Relaxed structures: Co(0001) on HfO2(210) (polar orthorhombic hafnia structure)

The metal film is strained to fit the substrate, and the learned potential PET-MAD placed it. DFT then relaxed the substrate's upper half and the film's two nearest planes, with the rest of the film rigid.

The substrate's slab alone (32 Hf and 64 O atoms), relaxed in r2SCAN+rVV10:
96
Lattice="0 5.0449 0 -22.6341 0 0 0 0 27.236" pbc="T T F"
O -12.435 0.884 5.508
O -1.118 0.884 5.508
O -18.234 1.157 5.5
O -6.917 1.157 5.5
Hf -16.693 0.134 6.146
Hf -5.376 0.134 6.146
O -15.107 1.349 6.277
O -3.789 1.349 6.277
Hf -22.422 2.067 6.303
Hf -11.105 2.067 6.303
O -20.806 0.938 6.467
O -9.489 0.938 6.467
O -14.992 3.916 6.505
O -3.675 3.916 6.505
O -20.796 3.449 6.583
O -9.479 3.449 6.583
Hf -19.159 2.287 6.874
Hf -7.842 2.287 6.874
O -17.449 3.438 6.861
O -6.132 3.438 6.861
Hf -13.508 0.112 7.008
Hf -2.191 0.112 7.008
O -12.268 3.43 7.223
O -0.951 3.43 7.223
Hf -15.618 2.605 7.928
Hf -4.301 2.605 7.928
O -16.953 0.897 7.959
O -5.636 0.897 7.959
O -11.587 0.979 8.012
O -0.269 0.979 8.012
Hf -21.048 4.888 8.193
Hf -9.731 4.888 8.193
O -19.462 1.214 8.583
O -8.145 1.214 8.583
O -14.121 1.268 8.686
O -2.804 1.268 8.686
O -19.382 3.75 8.79
O -8.065 3.75 8.79
O -14.081 3.77 8.994
O -2.764 3.77 8.994
Hf -12.394 2.526 9.221
Hf -1.077 2.526 9.221
O -21.829 3.243 9.258
O -10.512 3.243 9.258
Hf -17.895 0.004 9.523
Hf -6.578 0.004 9.523
O -16.786 3.215 9.529
O -5.469 3.215 9.529
O -21.295 0.719 10.227
O -9.978 0.719 10.227
Hf -20.141 2.461 10.269
Hf -8.824 2.461 10.269
Hf -14.255 0.076 10.544
Hf -2.938 0.076 10.544
O -16.172 0.732 10.54
O -4.855 0.732 10.54
O -12.593 1.29 10.828
O -1.276 1.29 10.828
O -18.631 1.208 11.026
O -7.314 1.208 11.026
O -12.571 3.833 11.115
O -1.254 3.833 11.115
O -18.556 3.716 11.227
O -7.239 3.716 11.227
Hf -16.948 2.382 11.606
Hf -5.631 2.382 11.606
O -21.064 3.425 11.828
O -9.746 3.425 11.828
O -15.096 3.546 11.771
O -3.779 3.546 11.771
Hf -22.388 0.096 11.896
Hf -11.071 0.096 11.896
O -14.431 0.966 12.557
O -3.114 0.966 12.557
Hf -13.189 2.673 12.795
Hf -1.872 2.673 12.795
O -20.567 0.923 12.906
O -9.25 0.923 12.906
Hf -18.841 4.81 12.918
Hf -7.524 4.81 12.918
O -17.217 0.946 13.217
O -5.9 0.946 13.217
O -11.709 1.417 13.306
O -0.392 1.417 13.306
O -17.191 3.48 13.33
O -5.874 3.48 13.33
O -11.574 3.894 13.53
O -0.257 3.894 13.53
Hf -15.583 4.628 13.467
Hf -4.266 4.628 13.467
Hf -21.313 2.667 13.642
Hf -9.996 2.667 13.642
O -14.25 3.461 14.286
O -2.933 3.461 14.286
O -19.778 3.691 14.293
O -8.461 3.691 14.293

The strained film alone (80 Co atoms), relaxed in r2SCAN+rVV10:
80
Lattice="0 5.0449 0 -22.6341 0 0 0 0 27.236" pbc="T T F"
Co -22.548 0.54 16.633
Co -18.021 0.54 16.633
Co -13.494 0.54 16.633
Co -8.968 0.54 16.633
Co -4.441 0.54 16.633
Co -20.285 1.801 16.633
Co -15.758 1.801 16.633
Co -11.231 1.801 16.633
Co -6.704 1.801 16.633
Co -2.177 1.801 16.633
Co -22.548 3.062 16.633
Co -18.021 3.062 16.633
Co -13.494 3.062 16.633
Co -8.967 3.062 16.633
Co -4.441 3.062 16.633
Co -20.285 4.323 16.633
Co -15.758 4.324 16.633
Co -11.231 4.324 16.633
Co -6.704 4.323 16.633
Co -2.177 4.324 16.633
Co -19.485 0.539 18.505
Co -14.959 0.539 18.505
Co -10.432 0.539 18.505
Co -5.905 0.539 18.505
Co -1.378 0.539 18.505
Co -21.749 1.8 18.505
Co -17.222 1.8 18.505
Co -12.695 1.8 18.505
Co -8.168 1.8 18.505
Co -3.641 1.8 18.505
Co -19.485 3.061 18.505
Co -14.959 3.061 18.505
Co -10.432 3.061 18.505
Co -5.905 3.061 18.505
Co -1.378 3.061 18.505
Co -21.749 4.322 18.505
Co -17.222 4.322 18.505
Co -12.695 4.322 18.505
Co -8.168 4.322 18.505
Co -3.641 4.322 18.505
Co -22.547 0.538 20.486
Co -18.021 0.538 20.486
Co -13.494 0.538 20.486
Co -8.967 0.538 20.486
Co -4.44 0.538 20.486
Co -20.284 1.799 20.486
Co -15.757 1.799 20.486
Co -11.23 1.799 20.486
Co -6.703 1.799 20.486
Co -2.177 1.799 20.486
Co -22.547 3.06 20.486
Co -18.021 3.06 20.486
Co -13.494 3.06 20.486
Co -8.967 3.06 20.486
Co -4.44 3.06 20.486
Co -20.284 4.322 20.486
Co -15.757 4.322 20.486
Co -11.23 4.322 20.486
Co -6.703 4.322 20.486
Co -2.177 4.322 20.486
Co -19.529 0.538 22.489
Co -15.003 0.538 22.489
Co -10.476 0.538 22.489
Co -5.949 0.538 22.489
Co -1.422 0.538 22.489
Co -21.793 1.799 22.489
Co -17.266 1.799 22.489
Co -12.739 1.799 22.489
Co -8.212 1.799 22.489
Co -3.686 1.799 22.489
Co -19.529 3.06 22.489
Co -15.003 3.06 22.489
Co -10.476 3.06 22.489
Co -5.949 3.06 22.489
Co -1.422 3.06 22.489
Co -21.793 4.322 22.489
Co -17.266 4.322 22.489
Co -12.739 4.322 22.489
Co -8.212 4.322 22.489
Co -3.686 4.322 22.489
